Relaxed point defects in AgZn6AlTe2S6 (Pmn21)

Each is one defect in a periodic cell, named by the atoms that it adds and removes. Nearby atoms may have rearranged, and its site needn't be the most stable one. Unless it was free, the lattice is the bulk crystal's, which may come from another functional.

One S vacancy (Ag4Al4S23Te8Zn24, charge +2), loosely relaxed in r2SCAN:
63
Lattice="-7.9781 0 6.4513 -7.9781 0 -6.4513 0 -13.7703 0" pbc="T T T"
Te -7.908 -8.046 -5.847
S -8.043 -1.457 -5.744
Zn -10.101 -11.335 -3.506
Zn -5.814 -11.338 -3.529
Zn -9.844 -4.553 -3.516
Al -7.995 -1.366 -3.467
Zn -7.972 -8.077 -3.231
Ag -11.945 -1.028 -3.24
Ag -3.986 -1.047 -3.179
Zn -6.213 -4.563 -2.865
Te -7.957 -12.632 -2.759
S -9.996 -9.15 -2.652
Te -3.991 -5.735 -2.697
S -9.831 -2.394 -2.67
S -5.959 -9.168 -2.645
S -8.071 -5.785 -2.596
Te -12.017 -5.694 -2.611
S -6.147 -2.335 -2.593
S -11.946 -12.357 -2.514
S -3.973 -12.352 -2.536
Zn -14.179 -1.74 -0.534
Zn -13.756 -9.221 -0.361
Zn -9.856 -2.43 -0.352
Al -3.969 -12.353 -0.267
Zn -10.088 -9.295 -0.32
Zn -5.767 -9.219 -0.305
Zn -2.129 -9.215 -0.282
Zn -1.907 -2.431 -0.333
Al -11.932 -12.354 -0.248
Zn -11.359 -6.107 -0.191
Zn -7.929 -5.659 -0.219
Zn -6.143 -2.364 -0.208
Ag -15.941 -12.711 0.004
Ag -7.929 -12.659 -0.014
Zn -4.064 -5.767 -0.03
Te -11.962 -1.12 0.517
Te -3.986 -1.098 0.476
S -13.784 -11.365 0.571
S -10.087 -11.408 0.612
S -5.795 -11.365 0.592
S -2.128 -11.372 0.594
S -11.914 -8.129 0.616
Te -7.951 -8.115 0.574
S -3.959 -8.024 0.588
S -9.867 -4.592 0.581
S -6.014 -4.59 0.613
S -2.085 -4.587 0.591
S -8.045 -1.376 0.652
Zn -5.808 -11.335 2.936
Zn -3.983 -8.17 2.924
Zn -9.814 -4.528 2.909
Al -8.026 -1.342 2.908
Zn -10.097 -11.334 2.961
Zn -11.965 -8.241 2.966
Zn -6.209 -4.553 2.974
Zn -7.975 -8.101 3.159
Te -7.955 -12.632 3.71
S -6.169 -2.345 3.732
S -9.982 -9.156 3.826
S -5.946 -9.149 3.783
S -8.033 -5.782 3.768
S -9.821 -2.39 3.787
Zn -8.556 -5.869 5.966

One S vacancy (Ag4Al4S23Te8Zn24, charge -2), loosely relaxed in r2SCAN:
63
Lattice="-7.9781 0 6.4513 -7.9781 0 -6.4513 0 -13.7703 0" pbc="T T T"
Ag -7.973 -12.71 -6.389
Te -7.967 -8.056 -5.873
S -7.892 -1.406 -5.743
Zn -6.525 -4.252 -3.73
Zn -10.052 -11.418 -3.456
Zn -9.703 -4.559 -3.536
Zn -5.888 -11.38 -3.424
Al -7.542 -2.027 -3.447
Zn -7.996 -8.103 -3.234
Ag -11.785 -1.126 -3.137
Ag -5.111 -1.355 -2.881
Te -7.966 -12.812 -2.83
S -10.025 -9.204 -2.651
Te -11.951 -5.69 -2.744
Te -4.162 -5.529 -2.729
S -5.943 -9.162 -2.646
S -8.002 -5.88 -2.624
S -3.988 -12.409 -2.511
S -9.652 -2.444 -2.525
S -11.958 -12.411 -2.438
Zn -6.066 -2.132 -0.638
Zn -13.778 -9.206 -0.301
Zn -10.142 -9.213 -0.303
Zn -5.804 -9.214 -0.3
Zn -2.167 -9.158 -0.314
Zn -7.929 -5.573 -0.313
Zn -14.076 -2.446 -0.317
Zn -1.735 -2.413 -0.31
Al -11.974 -12.425 -0.157
Al -3.941 -12.384 -0.245
Zn -9.819 -2.419 -0.176
Ag -7.965 -12.653 -0.103
Zn -11.919 -5.736 -0.132
Zn -4.027 -5.65 -0.121
S -13.941 -4.678 0.402
S -3.998 -7.972 0.547
S -1.954 -4.611 0.542
S -6.01 -4.455 0.473
S -10.126 -11.374 0.624
S -5.782 -11.376 0.621
S -13.785 -11.349 0.63
S -2.149 -11.313 0.598
Te -7.968 -8.061 0.582
S -11.954 -8.008 0.568
S -9.925 -4.642 0.583
Te -3.863 -1.089 0.563
S -7.932 -1.364 0.705
Te -11.992 -1.147 0.752
Zn -6.154 -4.514 2.825
Zn -3.976 -8.162 2.901
Zn -12.008 -8.032 2.945
Zn -9.854 -4.543 2.947
Zn -5.812 -11.354 2.995
Zn -10.141 -11.328 2.991
Al -7.953 -1.394 2.964
Zn -7.982 -8.025 3.191
Te -7.973 -12.632 3.735
S -10.03 -9.1 3.787
S -5.948 -9.145 3.799
S -7.982 -5.731 3.751
S -9.795 -2.364 3.793
S -6.081 -2.363 3.785
Zn -7.974 -5.594 6.101

One S vacancy (Ag4Al4S23Te8Zn24, charge +1, atomic moments summing to 0.4 μB), relaxed in r2SCAN:
63
Lattice="-7.9781 0 6.4513 -7.9781 0 -6.4513 0 -13.7703 0" pbc="T T T"
Te -7.898 -7.889 -5.901
S -8.045 -1.381 -5.757
Zn -10.119 -11.333 -3.501
Zn -5.828 -11.337 -3.519
Zn -9.853 -4.542 -3.54
Al -8.03 -1.368 -3.489
Zn -7.942 -8.05 -3.295
Zn -6.211 -4.542 -3.018
Te -7.973 -12.634 -2.753
S -5.943 -9.156 -2.652
S -9.967 -9.144 -2.668
Te -3.986 -5.719 -2.713
S -8.059 -5.764 -2.608
Te -12.012 -5.696 -2.624
S -9.84 -2.394 -2.642
S -6.169 -2.322 -2.611
S -11.965 -12.38 -2.53
S -3.978 -12.359 -2.542
Al -12.012 -12.45 -0.26
Al -3.978 -12.329 -0.271
Zn -10.088 -9.336 -0.332
Zn -13.793 -9.209 -0.321
Zn -5.771 -9.202 -0.307
Zn -2.096 -9.144 -0.28
Zn -14.341 -2.595 -0.331
Zn -9.9 -2.413 -0.3
Zn -1.933 -2.387 -0.268
Zn -11.405 -6.065 -0.171
Zn -7.915 -5.651 -0.243
Zn -6.153 -2.37 -0.233
Zn -3.974 -5.741 -0.056
Ag -7.959 -12.678 -0.004
Ag -0.023 -12.649 0.011
Te -12.126 -1.251 0.445
Te -4.026 -1.058 0.493
S -10.161 -11.469 0.603
S -13.803 -11.367 0.582
S -5.815 -11.356 0.585
S -2.153 -11.321 0.598
S -11.898 -8.133 0.598
Te -7.964 -8.11 0.574
S -3.957 -8.002 0.578
S -9.85 -4.601 0.595
S -5.974 -4.598 0.555
S -2.013 -4.572 0.575
S -8.048 -1.393 0.682
Zn -5.826 -11.333 2.941
Zn -3.968 -8.172 2.924
Zn -9.786 -4.536 2.941
Zn -6.216 -4.548 2.888
Zn -10.092 -11.334 2.958
Zn -11.943 -8.22 2.955
Al -8.023 -1.374 2.953
Zn -7.956 -8.042 3.188
Ag -4.04 -1.092 3.241
Ag -11.951 -1.042 3.181
Te -7.959 -12.645 3.709
S -9.965 -9.146 3.82
S -5.938 -9.147 3.797
S -7.99 -5.745 3.789
S -9.841 -2.386 3.822
S -6.196 -2.405 3.785
Zn -7.978 -5.38 6.108

One S vacancy (Ag4Al4S23Te8Zn24, charge -1, atomic moments summing to 0.5 μB), loosely relaxed in r2SCAN:
63
Lattice="-7.9781 0 6.4513 -7.9781 0 -6.4513 0 -13.7703 0" pbc="T T T"
Ag -7.974 -12.674 -6.439
Te -7.965 -8.049 -5.873
S -7.934 -1.396 -5.816
Zn -6.357 -4.157 -3.612
Zn -10.045 -11.414 -3.455
Zn -9.792 -4.559 -3.527
Al -7.706 -1.768 -3.528
Zn -5.828 -11.355 -3.446
Zn -7.968 -8.011 -3.247
Ag -11.833 -1.115 -3.179
Ag -5.203 -1.799 -2.902
Te -7.905 -12.827 -2.808
Te -11.971 -5.707 -2.689
S -7.958 -5.723 -2.653
Te -4.107 -5.536 -2.71
S -9.978 -9.19 -2.648
S -5.952 -9.142 -2.645
S -9.685 -2.427 -2.561
S -11.941 -12.409 -2.454
S -3.974 -12.427 -2.534
Zn -6.04 -2.295 -0.452
Zn -1.778 -2.423 -0.366
Al -3.948 -12.366 -0.279
Zn -13.777 -9.203 -0.304
Zn -10.14 -9.216 -0.3
Zn -5.801 -9.205 -0.298
Zn -2.164 -9.168 -0.308
Zn -7.948 -5.572 -0.314
Zn -14.068 -2.427 -0.348
Al -11.968 -12.42 -0.167
Zn -9.841 -2.418 -0.185
Ag -7.966 -12.651 -0.066
Zn -11.961 -5.734 -0.077
Zn -3.991 -5.667 -0.096
S -13.967 -4.615 0.496
S -5.998 -4.523 0.52
Te -3.885 -1.091 0.513
S -13.788 -11.353 0.618
S -10.123 -11.376 0.618
S -5.782 -11.372 0.606
S -2.148 -11.328 0.609
S -11.955 -8.013 0.579
Te -7.969 -8.05 0.572
S -3.989 -7.973 0.558
S -9.94 -4.639 0.566
S -1.95 -4.591 0.556
S -7.932 -1.384 0.678
Te -12.002 -1.15 0.746
Zn -3.952 -8.173 2.914
Zn -12 -8.055 2.944
Zn -9.807 -4.542 2.919
Zn -6.159 -4.542 2.866
Al -7.964 -1.395 2.949
Zn -5.806 -11.352 2.98
Zn -10.138 -11.326 2.987
Zn -7.974 -8.029 3.19
Te -7.964 -12.639 3.703
S -10.023 -9.103 3.793
S -5.935 -9.148 3.796
S -7.976 -5.739 3.782
S -9.821 -2.365 3.751
S -6.092 -2.37 3.765
Zn -7.962 -5.591 6.137

One S vacancy (Ag4Al4S23Te8Zn24, charge -3, atomic moments summing to 0.5 μB), loosely relaxed in r2SCAN:
63
Lattice="-7.9781 0 6.4513 -7.9781 0 -6.4513 0 -13.7703 0" pbc="T T T"
Ag -7.973 -12.787 -6.32
Te -7.981 -8.08 -5.853
S -7.912 -1.48 -5.724
Zn -6.443 -4.328 -3.633
Zn -9.677 -4.513 -3.528
Zn -10.104 -11.374 -3.423
Zn -5.948 -11.339 -3.419
Al -7.345 -2.1 -3.378
Zn -8.033 -8.102 -3.207
Ag -11.716 -1.136 -3.245
Ag -5.199 -0.831 -3.017
Te -8.027 -12.718 -2.838
Te -11.927 -5.662 -2.721
Te -4.111 -5.555 -2.694
S -10.075 -9.166 -2.631
S -5.951 -9.124 -2.64
S -8.016 -5.894 -2.61
S -9.566 -2.399 -2.577
S -11.997 -12.431 -2.465
S -4 -12.309 -2.494
Zn -6.2 -2.16 -0.915
Zn -13.78 -9.213 -0.289
Zn -10.154 -9.218 -0.287
Zn -5.807 -9.215 -0.297
Zn -2.172 -9.209 -0.303
Zn -7.914 -5.572 -0.302
Zn -14.078 -2.451 -0.306
Zn -1.751 -2.414 -0.326
Al -11.977 -12.458 -0.185
Al -3.956 -12.417 -0.223
Zn -9.763 -2.397 -0.237
Ag -7.974 -12.682 -0.111
Zn -11.916 -5.738 -0.119
Zn -4.037 -5.666 -0.063
S -13.929 -4.696 0.424
S -6.004 -4.538 0.537
Te -3.959 -1.158 0.453
S -13.778 -11.36 0.626
S -10.138 -11.385 0.61
S -5.798 -11.379 0.616
S -2.164 -11.349 0.614
Te -7.977 -8.08 0.596
S -11.959 -8.013 0.591
S -3.991 -7.998 0.561
S -9.916 -4.633 0.568
S -1.948 -4.625 0.557
S -7.927 -1.351 0.737
Te -11.941 -1.171 0.675
Zn -6.148 -4.541 2.849
Zn -4.004 -8.117 2.921
Zn -9.817 -4.542 2.922
Zn -5.842 -11.363 2.984
Zn -10.113 -11.337 2.966
Zn -11.984 -8.037 2.967
Al -7.942 -1.414 2.974
Zn -7.978 -8.029 3.204
Te -7.986 -12.643 3.777
S -5.951 -9.151 3.808
S -10.015 -9.118 3.797
S -7.976 -5.751 3.776
S -9.787 -2.387 3.781
S -6.054 -2.371 3.788
Zn -7.961 -5.597 6.123

One Te vacancy (Ag4Al4S24Te7Zn24, charge +2), relaxed in r2SCAN:
63
Lattice="-7.9781 0 6.4513 -7.9781 0 -6.4513 0 -13.7703 0" pbc="T T T"
S -7.976 -1.417 -5.766
Zn -10.098 -11.348 -3.491
Zn -5.854 -11.347 -3.491
Zn -9.801 -4.561 -3.532
Zn -6.154 -4.559 -3.529
Al -7.975 -1.403 -3.494
Ag -11.972 -1.087 -3.2
Ag -3.989 -1.087 -3.203
Te -7.975 -12.653 -2.754
S -9.998 -9.143 -2.66
S -5.955 -9.142 -2.663
Zn -7.978 -8.028 -2.72
Te -11.971 -5.677 -2.668
Te -3.983 -5.679 -2.67
S -9.807 -2.408 -2.653
S -7.976 -5.744 -2.646
S -6.147 -2.407 -2.645
S -11.962 -12.352 -2.531
S -3.988 -12.353 -2.532
Zn -13.394 -9.405 -0.47
Zn -2.548 -9.405 -0.464
Al -11.971 -12.413 -0.258
Al -3.98 -12.413 -0.26
Zn -10.14 -9.214 -0.283
Zn -5.807 -9.214 -0.288
Zn -7.977 -5.569 -0.272
Zn -14.082 -2.424 -0.267
Zn -9.803 -2.435 -0.305
Zn -6.145 -2.435 -0.296
Zn -1.87 -2.421 -0.272
Zn -11.949 -5.72 -0.083
Zn -4.003 -5.721 -0.086
Ag -7.979 -12.679 0.002
Te -11.946 -1.138 0.493
Te -4.002 -1.135 0.496
S -13.815 -11.361 0.589
S -10.151 -11.37 0.583
S -5.801 -11.369 0.576
S -2.135 -11.365 0.591
Te -7.973 -8.057 0.595
S -11.983 -7.998 0.601
S -3.964 -7.997 0.599
S -13.987 -4.657 0.577
S -1.964 -4.654 0.574
S -9.953 -4.618 0.566
S -5.998 -4.62 0.567
S -7.976 -1.393 0.689
Zn -10.105 -11.367 2.931
Zn -5.835 -11.354 2.924
Zn -3.978 -8.113 2.949
Zn -9.804 -4.546 2.9
Zn -6.152 -4.547 2.901
Zn -11.968 -8.117 2.953
Al -7.976 -1.396 2.961
Zn -7.978 -8.031 3.225
Te -7.965 -12.644 3.699
S -9.993 -9.15 3.799
S -5.956 -9.141 3.795
S -7.977 -5.757 3.809
S -9.802 -2.405 3.823
S -6.152 -2.407 3.828
Zn -7.977 -5.17 6.002
Ag -7.977 -12.723 6.438

One Te vacancy (Ag4Al4S24Te7Zn24, charge -2), relaxed in r2SCAN:
63
Lattice="-7.9781 0 6.4513 -7.9781 0 -6.4513 0 -13.7703 0" pbc="T T T"
Te -7.979 -8.072 -5.816
S -7.98 -1.41 -5.589
Zn -9.27 -11.091 -3.596
Zn -6.613 -11.127 -3.56
Zn -9.814 -4.595 -3.501
Zn -6.143 -4.595 -3.498
Zn -7.977 -7.969 -3.16
Al -7.979 -1.315 -3.197
Ag -4.046 -0.979 -3.152
Ag -11.927 -0.971 -3.148
S -10.004 -9.056 -2.594
S -5.948 -9.053 -2.591
Te -11.988 -5.731 -2.607
S -7.978 -5.717 -2.579
Te -3.967 -5.73 -2.608
S -9.86 -2.493 -2.585
S -6.103 -2.495 -2.577
S -11.78 -12.26 -2.533
S -4.195 -12.261 -2.541
Ag -7.982 -12.834 -2.239
Al -11.958 -12.35 -0.29
Al -4.006 -12.344 -0.289
Zn -13.804 -9.258 -0.296
Zn -10.157 -9.263 -0.258
Zn -5.802 -9.255 -0.254
Zn -2.157 -9.247 -0.3
Zn -7.978 -5.602 -0.22
Zn -14.137 -2.386 -0.193
Zn -9.826 -2.438 -0.248
Zn -6.134 -2.434 -0.24
Zn -1.821 -2.384 -0.201
Zn -11.966 -5.772 0.007
Zn -3.991 -5.763 0.006
Te -11.965 -1.099 0.525
Te -3.989 -1.093 0.523
S -13.829 -11.402 0.602
S -10.097 -11.427 0.559
S -5.865 -11.421 0.559
S -2.131 -11.392 0.592
S -11.982 -8.054 0.614
Te -7.98 -8.074 0.627
S -3.975 -8.046 0.615
S -13.982 -4.627 0.606
S -9.962 -4.637 0.64
S -5.995 -4.634 0.644
S -1.972 -4.624 0.604
S -7.981 -1.401 0.684
Zn -10.235 -11.425 2.907
Zn -5.729 -11.426 2.909
Al -7.98 -1.398 2.936
Zn -11.944 -8.194 2.965
Zn -4.009 -8.195 2.965
Zn -9.799 -4.534 2.99
Zn -6.157 -4.533 2.994
Zn -7.977 -8.057 3.232
Te -7.983 -12.669 3.67
S -9.989 -9.206 3.808
S -5.966 -9.206 3.81
S -7.978 -5.757 3.847
S -9.803 -2.369 3.867
S -6.158 -2.368 3.873
Zn -7.977 -5.606 6.195
Ag -7.981 -12.787 6.422

One Te vacancy (Ag4Al4S24Te7Zn24, charge +1, atomic moments summing to 0.5 μB), relaxed in r2SCAN:
63
Lattice="-7.9781 0 6.4513 -7.9781 0 -6.4513 0 -13.7703 0" pbc="T T T"
S -7.974 -1.415 -5.76
Zn -10.129 -11.357 -3.476
Zn -5.818 -11.349 -3.474
Zn -9.8 -4.551 -3.536
Zn -6.153 -4.553 -3.529
Al -7.973 -1.387 -3.486
Ag -11.973 -1.102 -3.213
Ag -3.986 -1.106 -3.214
Te -7.971 -12.639 -2.753
S -10.03 -9.169 -2.685
S -5.922 -9.164 -2.684
Te -11.965 -5.687 -2.672
S -7.978 -5.704 -2.679
Te -3.985 -5.69 -2.67
S -9.807 -2.391 -2.652
S -6.144 -2.394 -2.642
S -11.98 -12.396 -2.524
S -3.971 -12.402 -2.528
Zn -7.977 -8.03 -2.442
Zn -2.658 -9.466 -0.493
Zn -13.337 -9.437 -0.463
Al -11.979 -12.414 -0.253
Al -3.97 -12.413 -0.256
Zn -10.165 -9.219 -0.319
Zn -5.761 -9.219 -0.322
Zn -7.977 -5.532 -0.319
Zn -14.08 -2.427 -0.27
Zn -9.802 -2.436 -0.305
Zn -6.143 -2.434 -0.295
Zn -1.868 -2.424 -0.275
Zn -11.943 -5.711 -0.082
Zn -4.014 -5.713 -0.078
Ag -7.979 -12.668 0.004
Te -7.967 -8.049 0.474
Te -11.942 -1.144 0.491
Te -4.003 -1.142 0.493
S -13.819 -11.38 0.604
S -10.159 -11.372 0.585
S -5.793 -11.373 0.577
S -2.131 -11.385 0.607
S -11.971 -7.984 0.607
S -3.969 -7.981 0.612
S -13.978 -4.644 0.578
S -9.945 -4.607 0.569
S -6.008 -4.606 0.571
S -1.976 -4.641 0.572
S -7.975 -1.386 0.688
Zn -10.123 -11.337 2.939
Zn -5.824 -11.335 2.929
Zn -9.805 -4.552 2.908
Zn -6.152 -4.551 2.909
Zn -11.957 -8.157 2.953
Zn -3.995 -8.154 2.956
Al -7.976 -1.386 2.961
Zn -7.974 -8.028 3.163
Te -7.97 -12.63 3.684
S -9.995 -9.152 3.817
S -5.95 -9.157 3.829
S -7.976 -5.73 3.813
S -9.801 -2.398 3.819
S -6.151 -2.397 3.823
Zn -7.977 -5.09 5.977
Ag -7.978 -12.721 6.423

One Te vacancy (Ag4Al4S24Te7Zn24, charge -1, atomic moments summing to 0.5 μB), loosely relaxed in r2SCAN:
63
Lattice="-7.9781 0 6.4513 -7.9781 0 -6.4513 0 -13.7703 0" pbc="T T T"
Ag -7.982 -12.726 -6.447
Te -7.979 -8.063 -5.831
S -7.978 -1.391 -5.632
Zn -9.792 -4.568 -3.496
Zn -6.164 -4.572 -3.492
Zn -9.901 -11.275 -3.439
Zn -6.053 -11.277 -3.44
Al -7.976 -1.302 -3.3
Zn -7.978 -8.03 -3.211
Ag -11.964 -1.066 -3.186
Ag -4 -1.074 -3.184
S -10.004 -9.094 -2.589
S -5.951 -9.097 -2.589
S -7.979 -5.754 -2.595
Te -11.97 -5.707 -2.613
Te -3.984 -5.707 -2.614
S -9.828 -2.436 -2.585
S -6.129 -2.44 -2.58
S -11.866 -12.32 -2.515
S -4.091 -12.325 -2.519
Ag -7.98 -12.681 -2.419
Zn -13.795 -9.229 -0.26
Zn -2.162 -9.227 -0.26
Al -11.95 -12.353 -0.229
Al -4.007 -12.351 -0.231
Zn -10.156 -9.238 -0.241
Zn -5.801 -9.237 -0.241
Zn -7.977 -5.604 -0.239
Zn -14.137 -2.411 -0.224
Zn -9.797 -2.432 -0.236
Zn -6.162 -2.431 -0.231
Zn -1.819 -2.411 -0.224
Zn -11.966 -5.739 -0.002
Zn -3.991 -5.739 -0.003
Te -11.969 -1.12 0.496
Te -3.987 -1.119 0.495
S -13.822 -11.395 0.641
S -10.079 -11.414 0.554
S -5.877 -11.412 0.554
S -2.137 -11.391 0.64
Te -7.981 -8.072 0.62
S -11.975 -8.025 0.626
S -3.98 -8.024 0.626
S -13.986 -4.617 0.614
S -9.953 -4.625 0.623
S -6.002 -4.624 0.627
S -1.97 -4.617 0.61
S -7.98 -1.336 0.672
Zn -10.153 -11.373 2.897
Zn -5.804 -11.373 2.897
Al -7.979 -1.39 2.922
Zn -11.948 -8.175 2.975
Zn -4.009 -8.175 2.976
Zn -9.795 -4.556 2.967
Zn -6.161 -4.556 2.971
Zn -7.978 -8.045 3.222
Te -7.978 -12.655 3.692
S -9.992 -9.191 3.835
S -5.964 -9.191 3.834
S -9.789 -2.39 3.849
S -6.167 -2.388 3.85
S -7.978 -5.756 3.853
Zn -7.978 -5.595 6.198

One Te vacancy (Ag4Al4S24Te7Zn24, charge -3, atomic moments summing to 0.5 μB), relaxed in r2SCAN:
63
Lattice="-7.9781 0 6.4513 -7.9781 0 -6.4513 0 -13.7703 0" pbc="T T T"
Ag -7.978 -12.716 -6.438
Te -7.976 -8.079 -5.845
S -7.986 -1.368 -5.572
Zn -9.812 -4.61 -3.5
Zn -6.153 -4.61 -3.499
Zn -9.421 -11.337 -3.411
Zn -6.484 -11.323 -3.372
Zn -7.98 -8.034 -3.195
Al -7.992 -1.26 -3.151
Ag -11.905 -0.991 -3.159
Ag -4.074 -0.998 -3.155
S -11.874 -12.278 -2.552
S -4.078 -12.279 -2.565
S -10.014 -9.059 -2.611
S -5.934 -9.042 -2.611
S -7.982 -5.759 -2.603
Te -12.005 -5.724 -2.616
Te -3.954 -5.721 -2.616
S -9.86 -2.517 -2.591
S -6.117 -2.517 -2.591
Ag -7.96 -12.867 -2.105
Al -11.987 -12.323 -0.307
Al -3.974 -12.322 -0.317
Zn -13.796 -9.283 -0.303
Zn -2.16 -9.278 -0.306
Zn -10.16 -9.243 -0.293
Zn -5.791 -9.241 -0.291
Zn -9.844 -2.417 -0.263
Zn -6.13 -2.417 -0.264
Zn -7.978 -5.599 -0.247
Zn -14.155 -2.355 -0.176
Zn -1.816 -2.356 -0.18
Zn -11.97 -5.744 -0.001
Zn -3.987 -5.742 0.001
S -10.106 -11.41 0.527
S -5.849 -11.407 0.527
Te -11.969 -1.077 0.52
Te -3.997 -1.076 0.517
S -13.81 -11.386 0.634
S -2.151 -11.386 0.612
Te -7.977 -8.068 0.614
S -11.984 -8.03 0.599
S -3.968 -8.028 0.602
S -13.992 -4.608 0.601
S -9.958 -4.623 0.628
S -6 -4.621 0.63
S -1.965 -4.608 0.6
S -7.986 -1.403 0.687
Zn -10.173 -11.416 2.876
Zn -5.772 -11.414 2.874
Al -7.98 -1.38 2.938
Zn -11.945 -8.192 2.953
Zn -4 -8.196 2.958
Zn -9.796 -4.512 2.98
Zn -6.161 -4.513 2.981
Zn -7.976 -8.049 3.226
Te -7.973 -12.655 3.691
S -9.979 -9.192 3.796
S -5.971 -9.193 3.797
S -7.979 -5.741 3.836
S -9.797 -2.355 3.873
S -6.166 -2.358 3.878
Zn -7.978 -5.608 6.189

One Ag vacancy (Ag3Al4S24Te8Zn24, charge -1), loosely relaxed in r2SCAN:
63
Lattice="-7.9781 0 6.4513 -7.9781 0 -6.4513 0 -13.7703 0" pbc="T T T"
Te -7.981 -8.073 -5.867
S -7.979 -1.36 -5.796
Zn -10.115 -11.339 -3.594
Zn -5.844 -11.341 -3.595
Al -7.977 -1.389 -3.553
Zn -9.802 -4.558 -3.535
Zn -6.156 -4.56 -3.536
Zn -7.978 -8.031 -3.254
Te -7.98 -12.643 -2.802
S -9.992 -9.162 -2.657
S -5.963 -9.164 -2.658
Te -11.968 -5.698 -2.642
S -7.979 -5.741 -2.637
Te -3.989 -5.699 -2.641
S -9.795 -2.396 -2.646
S -6.161 -2.398 -2.642
S -11.949 -12.35 -2.54
S -4.007 -12.348 -2.539
Al -11.971 -12.335 -0.257
Al -3.984 -12.335 -0.257
Zn -13.785 -9.231 -0.302
Zn -10.145 -9.214 -0.307
Zn -5.812 -9.215 -0.308
Zn -2.174 -9.233 -0.3
Zn -7.979 -5.606 -0.284
Zn -14.137 -2.421 -0.269
Zn -9.829 -2.422 -0.28
Zn -6.125 -2.42 -0.276
Zn -1.818 -2.423 -0.274
Ag -7.98 -12.682 -0.041
Zn -11.968 -5.743 -0.023
Zn -3.988 -5.742 -0.021
S -13.826 -11.384 0.531
S -2.13 -11.386 0.533
Te -11.969 -1.107 0.459
Te -3.981 -1.106 0.461
S -10.116 -11.372 0.613
S -5.84 -11.373 0.611
Te -7.979 -8.065 0.59
S -11.964 -8.022 0.589
S -3.992 -8.021 0.589
S -13.979 -4.618 0.572
S -9.946 -4.614 0.572
S -6.01 -4.614 0.572
S -1.974 -4.618 0.573
S -7.978 -1.388 0.711
Zn -11.966 -8.173 2.944
Zn -3.99 -8.172 2.944
Zn -9.798 -4.558 2.92
Zn -6.16 -4.56 2.919
Zn -10.038 -11.396 2.996
Zn -5.918 -11.397 2.993
Al -7.976 -1.326 2.999
Zn -7.978 -8.039 3.216
Ag -11.969 -1.074 3.22
Ag -3.991 -1.076 3.221
S -9.997 -9.16 3.798
S -5.958 -9.161 3.796
S -7.978 -5.745 3.818
S -9.802 -2.399 3.808
S -6.152 -2.402 3.813
Te -7.977 -12.666 3.981
Zn -7.978 -5.611 6.178

One Zn vacancy (Ag4Al4S24Te8Zn23, charge -2), loosely relaxed in r2SCAN:
63
Lattice="-7.9781 0 6.4513 -7.9781 0 -6.4513 0 -13.7703 0" pbc="T T T"
Ag -7.98 -12.652 -6.438
S -7.976 -1.4 -5.758
Te -7.976 -8.067 -5.632
Zn -10.174 -11.27 -3.48
Zn -5.776 -11.27 -3.488
Zn -9.745 -4.569 -3.494
Zn -6.212 -4.57 -3.491
Al -7.976 -1.361 -3.472
Te -7.974 -12.607 -2.79
S -10.081 -9.166 -2.659
S -5.872 -9.168 -2.662
S -7.979 -5.71 -2.652
Te -11.955 -5.7 -2.638
Te -3.997 -5.699 -2.637
S -9.813 -2.363 -2.633
S -6.14 -2.363 -2.63
S -11.997 -12.425 -2.535
S -3.958 -12.425 -2.532
Zn -10.185 -9.189 -0.384
Zn -5.768 -9.186 -0.388
Zn -7.976 -5.618 -0.376
Al -11.976 -12.357 -0.264
Al -3.978 -12.357 -0.262
Zn -13.891 -9.113 -0.268
Zn -2.059 -9.118 -0.265
Zn -14.111 -2.478 -0.27
Zn -9.829 -2.457 -0.278
Zn -6.121 -2.456 -0.276
Zn -1.84 -2.478 -0.272
Ag -7.98 -12.658 -0.033
Zn -11.97 -5.747 -0.021
Zn -3.986 -5.748 -0.021
Te -7.975 -8.089 0.535
Te -11.973 -1.125 0.458
Te -3.977 -1.126 0.459
S -13.788 -11.353 0.584
S -10.146 -11.365 0.6
S -5.809 -11.363 0.595
S -2.166 -11.355 0.592
S -11.966 -8.016 0.599
S -3.983 -8.017 0.597
S -13.988 -4.629 0.591
S -9.938 -4.624 0.58
S -6.014 -4.623 0.583
S -1.964 -4.63 0.588
S -7.976 -1.394 0.69
Zn -9.8 -4.622 2.923
Zn -6.155 -4.623 2.926
Zn -10.121 -11.31 2.96
Zn -5.832 -11.307 2.956
Zn -11.963 -8.205 2.962
Zn -3.989 -8.204 2.959
Al -7.977 -1.405 2.964
Zn -7.978 -8.045 3.135
Ag -11.948 -1.12 3.212
Ag -4.014 -1.123 3.213
Te -7.976 -12.66 3.698
S -9.96 -9.148 3.815
S -5.993 -9.145 3.813
S -7.978 -5.773 3.82
S -9.792 -2.43 3.812
S -6.163 -2.432 3.815
Zn -7.977 -5.74 6.196
